Relaxed structures: InAs0.3125P0.6875/In0.5Al0.5As0.3125P0.6875 on InP(001)

Each layer is strained to the substrate's lattice, and an alloy is one quasirandom cell.

A superlattice of the two layers (Al14As18In34P30), relaxed in r2SCAN:
96
Lattice="8.3226 0 0 0 8.3226 0 0 0 34.7184" pbc="T T T"
In 4.178 8.26 0.656
In 8.298 8.306 0.706
In 0 4.18 0.783
In 4.159 4.228 0.771
P 6.221 0.002 2.181
P 6.233 4.164 2.247
As 2.094 8.307 2.236
P 2.088 4.178 2.26
In 6.191 2.061 3.707
In 6.24 6.267 3.689
In 2.131 2.117 3.763
In 2.078 6.206 3.778
P 4.18 2.073 5.281
As 8.304 2.07 5.259
As 4.187 6.251 5.3
As 8.293 6.254 5.299
In 4.165 0.045 6.839
In 4.213 4.117 6.802
In 8.269 4.15 6.833
In 8.32 0.012 6.873
P 2.088 0.008 8.335
P 6.236 0.007 8.339
As 2.087 4.154 8.334
P 6.234 4.152 8.346
In 6.245 2.08 9.823
In 6.239 6.24 9.814
In 2.078 2.037 9.868
In 2.083 6.285 9.858
P 4.178 2.067 11.308
P 8.307 2.074 11.32
P 8.308 6.244 11.327
P 4.177 6.25 11.315
In 4.215 0.002 12.795
In 8.269 0.007 12.806
In 0.002 4.148 12.807
In 4.164 4.153 12.768
As 2.086 0.021 14.313
P 6.236 0.011 14.342
P 2.105 4.131 14.264
P 6.223 4.144 14.262
In 6.192 2.111 15.808
In 2.108 6.177 15.761
In 6.219 6.206 15.753
In 2.139 2.136 15.857
As 0.006 6.119 17.291
P 4.184 2.093 17.41
As 8.31 2.186 17.352
As 4.16 6.224 17.372
Al 4.192 0.027 18.666
Al 4.166 4.128 18.707
In 8.312 8.288 18.747
Al 0.004 4.18 18.77
P 2.109 4.158 20.034
P 6.222 4.247 19.979
P 6.109 8.223 20.061
As 2.226 8.321 20.15
In 6.198 2.094 21.397
Al 2.124 2.155 21.395
Al 2.172 6.16 21.405
Al 6.148 6.211 21.359
As 8.312 6.243 22.609
As 0.107 2.069 22.768
P 4.173 6.127 22.759
As 4.052 2.181 22.9
Al 4.182 4.239 24.23
In 8.314 4.208 24.25
In 4.128 8.237 24.262
In 0.041 8.264 24.285
P 6.129 4.178 25.582
As 2.202 4.29 25.695
P 6.239 8.32 25.696
P 2.09 8.208 25.817
In 6.196 2.128 27.11
In 6.201 6.209 27.122
In 2.119 2.085 27.155
Al 2.11 6.255 27.17
P 0.095 6.126 28.443
P 8.306 2.2 28.56
P 4.057 6.246 28.569
P 4.174 2.086 28.683
In 8.312 8.283 29.837
Al 0.027 4.206 29.858
Al 4.131 4.199 29.872
Al 4.174 8.293 29.862
P 6.236 4.297 31.067
P 2.083 4.18 31.197
P 6.14 8.202 31.188
As 2.178 8.32 31.303
In 6.219 2.124 32.455
Al 2.092 2.16 32.531
Al 6.178 6.21 32.511
Al 2.132 6.177 32.575
As 8.3 6.216 33.838
As 0.075 2.109 33.911
As 4.075 2.125 33.947
P 4.173 6.196 33.854
